Relaxed structures: Fm-3m TiN(100) on P2/c YTaO4(010)

9 cells of TiN(100) on 3 of YTaO4(010), with [01-3] along [101]; the film is strained by +3.7% and −3.6% in the plane and +0.3% along its normal. The learned potential PET-MAD placed the film on the substrate, for up to three pairs of terminations. DFT then relaxed up to 6 Å on each side of the interface, with the rest of the substrate held and the rest of the film rigid, and the same atoms of each slab alone.

The interface (54 N, 96 O, 24 Ta, 54 Ti and 24 Y atoms), relaxed in r2SCAN+rVV10:
252
Lattice="-4.5068 5.2583 0 -10.8179 -5.2583 0 0 0 48" pbc="T T F"
O -9.09 -2.853 7.117
O -11.643 0.232 7.119
O -6.535 0.232 7.119
O -1.426 0.232 7.119
O -8.489 2.405 7.117
O -3.381 2.405 7.117
Y -10.368 -1.312 8.073
Y -5.26 -1.312 8.073
Y -4.659 3.946 8.073
Ta -8.116 -3.942 8.232
Ta -7.515 1.316 8.232
Ta -2.406 1.316 8.232
O -11.858 -2.706 8.978
O -6.75 -2.706 8.978
O -13.985 0.078 8.976
O -8.877 0.078 8.976
O -3.769 0.078 8.976
O -6.148 2.553 8.978
O -9.137 -2.571 9.782
O -11.598 -0.058 9.782
O -6.49 -0.058 9.782
O -1.382 -0.058 9.782
O -8.536 2.687 9.782
O -3.427 2.687 9.782
Ta -12.921 -1.315 10.476
Ta -7.813 -1.315 10.476
Ta -2.705 -1.315 10.476
Y -10.668 -3.943 10.83
Y -10.066 1.316 10.83
Y -4.958 1.316 10.83
O -11.749 -2.131 11.664
O -6.641 -2.131 11.664
O -14.095 -0.499 11.662
O -8.987 -0.499 11.662
O -3.879 -0.499 11.662
O -6.039 3.128 11.664
O -9.295 -3.151 12.567
O -11.438 0.522 12.567
O -6.33 0.522 12.567
O -1.222 0.522 12.567
O -8.694 2.107 12.567
O -3.585 2.107 12.567
Y -10.367 -1.315 13.394
Y -5.259 -1.315 13.394
Y -4.657 3.944 13.394
Ta -8.113 -3.944 13.78
Ta -7.512 1.315 13.78
Ta -2.404 1.315 13.78
O -11.89 -2.669 14.501
O -6.782 -2.669 14.501
O -13.951 0.04 14.501
O -8.843 0.04 14.501
O -3.735 0.04 14.501
O -6.181 2.59 14.501
O -9.144 -2.589 15.176
O -11.59 -0.04 15.176
O -6.481 -0.04 15.176
O -1.373 -0.04 15.176
O -8.542 2.669 15.176
O -3.434 2.669 15.176
Ta -12.921 -1.315 15.897
Ta -7.813 -1.315 15.897
Ta -2.704 -1.315 15.897
Y -10.667 -3.944 16.283
Y -10.066 1.315 16.283
Y -4.958 1.315 16.283
O -11.739 -2.107 17.11
O -6.631 -2.107 17.11
O -14.103 -0.522 17.11
O -8.994 -0.522 17.11
O -3.886 -0.522 17.11
O -6.03 3.151 17.11
O -9.295 -3.151 17.999
O -11.438 0.522 17.999
O -6.33 0.522 17.999
O -1.222 0.522 17.999
O -8.694 2.107 17.999
O -3.585 2.107 17.999
Y -10.367 -1.315 18.826
Y -5.259 -1.315 18.826
Y -4.657 3.944 18.826
Ta -8.113 -3.944 19.212
Ta -7.512 1.315 19.212
Ta -2.404 1.315 19.212
O -11.89 -2.669 19.933
O -6.782 -2.669 19.933
O -13.951 0.04 19.933
O -8.843 0.04 19.933
O -3.735 0.04 19.933
O -6.181 2.59 19.933
O -9.144 -2.589 20.608
O -11.59 -0.04 20.608
O -6.481 -0.04 20.608
O -1.373 -0.04 20.608
O -8.542 2.669 20.608
O -3.434 2.669 20.608
Ta -12.921 -1.315 21.328
Ta -7.813 -1.315 21.328
Ta -2.704 -1.315 21.328
Y -10.667 -3.944 21.715
Y -10.066 1.315 21.715
Y -4.958 1.315 21.715
O -11.739 -2.107 22.542
O -6.631 -2.107 22.542
O -14.103 -0.522 22.542
O -8.994 -0.522 22.542
O -3.886 -0.522 22.542
O -6.03 3.151 22.542
O -1.198 0.507 23.407
O -3.609 2.121 23.408
O -9.258 -3.162 23.501
O -11.419 0.522 23.539
O -6.367 0.532 23.499
O -8.713 2.106 23.539
Y -10.329 -1.317 24.285
Y -5.296 -1.311 24.285
Y -4.657 3.943 24.261
Ta -2.403 1.314 24.577
Ta -12.608 1.318 24.73
Ta -7.524 1.31 24.729
O -11.975 -2.556 25.164
O -3.65 -0.073 25.166
O -6.805 -2.625 25.412
O -13.888 -0.021 25.413
O -8.819 -0.006 25.413
O -6.243 2.648 25.411
O -1.348 0.04 26.071
O -3.461 2.588 26.071
O -9.22 -2.598 26.177
O -6.403 -0.034 26.171
O -11.515 -0.055 26.288
O -8.613 2.68 26.287
Ta -12.77 -1.506 26.78
Ta -7.81 -1.316 26.831
Ta -2.855 -1.126 26.78
Y -10.517 -4.278 27.199
Y -5.108 1.643 27.195
Y -10.063 1.312 27.382
O -11.775 -2.629 27.816
O -3.86 -0.013 27.817
O -7.145 -2.537 28.077
O -13.926 -0.759 28.059
O -8.469 -0.091 28.077
O -6.198 3.39 28.056
N -10.056 1.316 30.026
N -0.561 0.2 30.083
N -4.226 2.433 30.085
Ti -7.412 -2.753 30.246
N -9.287 -1.618 30.233
Ti -14.009 -1.007 30.232
N -6.318 -1.008 30.232
Ti -8.193 0.127 30.245
N -12.962 0.749 30.217
N -7.15 1.883 30.217
Ti -6.105 3.641 30.231
N -12.18 -2.154 30.32
N -3.424 -0.471 30.319
Ti -10.36 -3.301 30.406
Ti -4.486 -2.178 30.383
Ti -11.119 -0.448 30.384
Ti -5.242 0.674 30.404
Ti -2.392 1.317 30.372
N -7.401 -2.78 32.313
N -14.019 -1.009 32.31
N -11.109 -0.43 32.344
Ti -0.521 0.118 32.342
N -8.204 0.154 32.313
Ti -12.975 0.746 32.34
Ti -10.057 1.317 32.332
N -2.394 1.316 32.347
Ti -7.136 1.886 32.339
Ti -4.267 2.515 32.342
N -9.001 3.062 32.344
N -6.093 3.642 32.309
N -10.321 -3.351 32.352
Ti -12.211 -2.16 32.395
Ti -9.22 -1.609 32.372
Ti -6.384 -1.018 32.372
Ti -3.394 -0.465 32.395
N -5.284 0.724 32.352
Ti -10.305 -3.359 34.434
Ti -7.404 -2.764 34.423
Ti -14.016 -1.023 34.419
Ti -11.115 -0.427 34.432
Ti -8.2 0.137 34.424
Ti -5.299 0.731 34.434
Ti -2.392 1.315 34.433
Ti -8.998 3.06 34.431
Ti -6.095 3.655 34.419
N -12.162 -2.185 34.494
N -9.261 -1.602 34.482
N -6.345 -1.024 34.482
N -3.442 -0.442 34.494
N -0.537 0.145 34.47
N -12.962 0.734 34.477
N -10.055 1.316 34.465
N -7.15 1.899 34.476
N -4.249 2.487 34.47
N -10.305 -3.359 36.557
N -7.401 -2.774 36.557
Ti -12.16 -2.188 36.586
Ti -9.255 -1.604 36.586
N -14.011 -1.022 36.557
Ti -6.351 -1.02 36.586
N -11.106 -0.437 36.557
Ti -3.446 -0.436 36.586
N -8.202 0.147 36.557
Ti -0.541 0.149 36.586
Ti -12.961 0.733 36.586
N -5.297 0.731 36.557
Ti -10.057 1.317 36.586
N -2.392 1.315 36.557
Ti -7.152 1.901 36.586
Ti -4.247 2.486 36.586
N -9.003 3.068 36.557
N -6.098 3.652 36.557
Ti -10.305 -3.361 38.668
Ti -7.401 -2.777 38.668
N -12.158 -2.192 38.69
N -9.253 -1.607 38.69
Ti -14.011 -1.024 38.668
N -6.348 -1.023 38.69
Ti -11.106 -0.44 38.668
N -3.444 -0.439 38.69
Ti -8.202 0.144 38.668
N -0.539 0.145 38.69
N -12.959 0.73 38.69
Ti -5.297 0.729 38.668
N -10.054 1.314 38.69
Ti -2.392 1.313 38.668
N -7.149 1.898 38.69
N -4.245 2.482 38.69
Ti -9.003 3.066 38.668
Ti -6.098 3.65 38.668
Ti -12.156 -2.193 40.671
Ti -9.251 -1.609 40.671
Ti -6.346 -1.024 40.671
Ti -3.441 -0.44 40.671
Ti -0.537 0.144 40.671
Ti -12.957 0.729 40.671
Ti -10.052 1.313 40.671
Ti -7.147 1.897 40.671
Ti -4.242 2.481 40.671
N -10.303 -3.36 40.859
N -7.398 -2.775 40.859
N -14.009 -1.022 40.859
N -11.104 -0.438 40.859
N -8.199 0.146 40.859
N -5.294 0.73 40.859
N -2.39 1.315 40.859
N -9 3.067 40.859
N -6.095 3.652 40.859

The strained slab of Fm-3m TiN(100) alone (54 N and 54 Ti atoms), relaxed in r2SCAN+rVV10:
108
Lattice="-4.5068 5.2583 0 -10.8179 -5.2583 0 0 0 24" pbc="T T F"
N -12.158 -2.189 6.666
N -9.253 -1.604 6.667
N -6.349 -1.02 6.667
N -3.444 -0.436 6.667
N -0.539 0.148 6.666
N -12.959 0.733 6.666
N -10.054 1.317 6.667
N -7.15 1.901 6.666
N -4.245 2.485 6.666
Ti -10.305 -3.357 6.844
Ti -7.4 -2.773 6.844
Ti -14.011 -1.02 6.844
Ti -11.106 -0.436 6.845
Ti -8.202 0.148 6.845
Ti -5.297 0.733 6.844
Ti -2.392 1.317 6.844
Ti -9.002 3.069 6.845
Ti -6.098 3.654 6.844
N -10.305 -3.357 8.819
N -7.401 -2.773 8.819
N -14.011 -1.02 8.819
N -11.106 -0.436 8.819
N -8.201 0.148 8.819
N -5.297 0.733 8.819
N -2.392 1.317 8.819
N -9.002 3.069 8.819
N -6.098 3.654 8.819
Ti -12.158 -2.188 8.856
Ti -9.253 -1.605 8.855
Ti -6.348 -1.021 8.855
Ti -3.444 -0.436 8.856
Ti -0.539 0.148 8.855
Ti -12.959 0.733 8.855
Ti -10.055 1.317 8.856
Ti -7.149 1.901 8.855
Ti -4.245 2.485 8.855
Ti -10.306 -3.357 10.909
Ti -7.401 -2.773 10.909
Ti -14.011 -1.02 10.909
Ti -11.106 -0.436 10.909
Ti -8.202 0.148 10.909
Ti -5.298 0.733 10.909
Ti -2.392 1.317 10.909
Ti -9.002 3.07 10.909
Ti -6.098 3.654 10.909
N -12.158 -2.189 10.971
N -9.254 -1.604 10.971
N -6.349 -1.02 10.971
N -3.444 -0.436 10.971
N -0.539 0.148 10.971
N -12.959 0.733 10.971
N -10.055 1.317 10.971
N -7.15 1.901 10.971
N -4.245 2.486 10.971
N -10.304 -3.358 13.046
N -7.399 -2.774 13.046
N -14.01 -1.021 13.046
N -11.105 -0.437 13.046
N -8.2 0.148 13.046
N -5.296 0.732 13.046
N -2.391 1.316 13.046
N -9.001 3.069 13.046
N -6.097 3.653 13.046
Ti -12.159 -2.188 13.075
Ti -9.254 -1.603 13.075
Ti -6.349 -1.019 13.075
Ti -3.445 -0.435 13.075
Ti -0.54 0.149 13.075
Ti -12.96 0.734 13.075
Ti -10.055 1.318 13.075
Ti -7.15 1.902 13.075
Ti -4.246 2.486 13.075
Ti -10.304 -3.36 15.157
Ti -7.399 -2.776 15.157
N -12.157 -2.191 15.179
N -9.252 -1.607 15.179
Ti -14.01 -1.023 15.157
N -6.347 -1.022 15.179
Ti -11.105 -0.439 15.157
N -3.442 -0.438 15.179
Ti -8.2 0.145 15.157
N -0.538 0.146 15.179
N -12.958 0.73 15.179
Ti -5.296 0.73 15.157
N -10.053 1.315 15.179
Ti -2.391 1.314 15.157
N -7.148 1.899 15.179
N -4.243 2.483 15.179
Ti -9.001 3.067 15.157
Ti -6.097 3.651 15.157
Ti -12.154 -2.192 17.16
Ti -9.25 -1.608 17.16
Ti -6.345 -1.023 17.16
Ti -3.44 -0.439 17.16
Ti -0.535 0.145 17.16
Ti -12.955 0.729 17.16
Ti -10.051 1.314 17.16
Ti -7.146 1.898 17.16
Ti -4.241 2.482 17.16
N -10.302 -3.359 17.348
N -7.397 -2.774 17.348
N -14.007 -1.022 17.348
N -11.103 -0.437 17.348
N -8.198 0.147 17.348
N -5.293 0.731 17.348
N -2.388 1.315 17.348
N -8.999 3.068 17.348
N -6.094 3.652 17.348
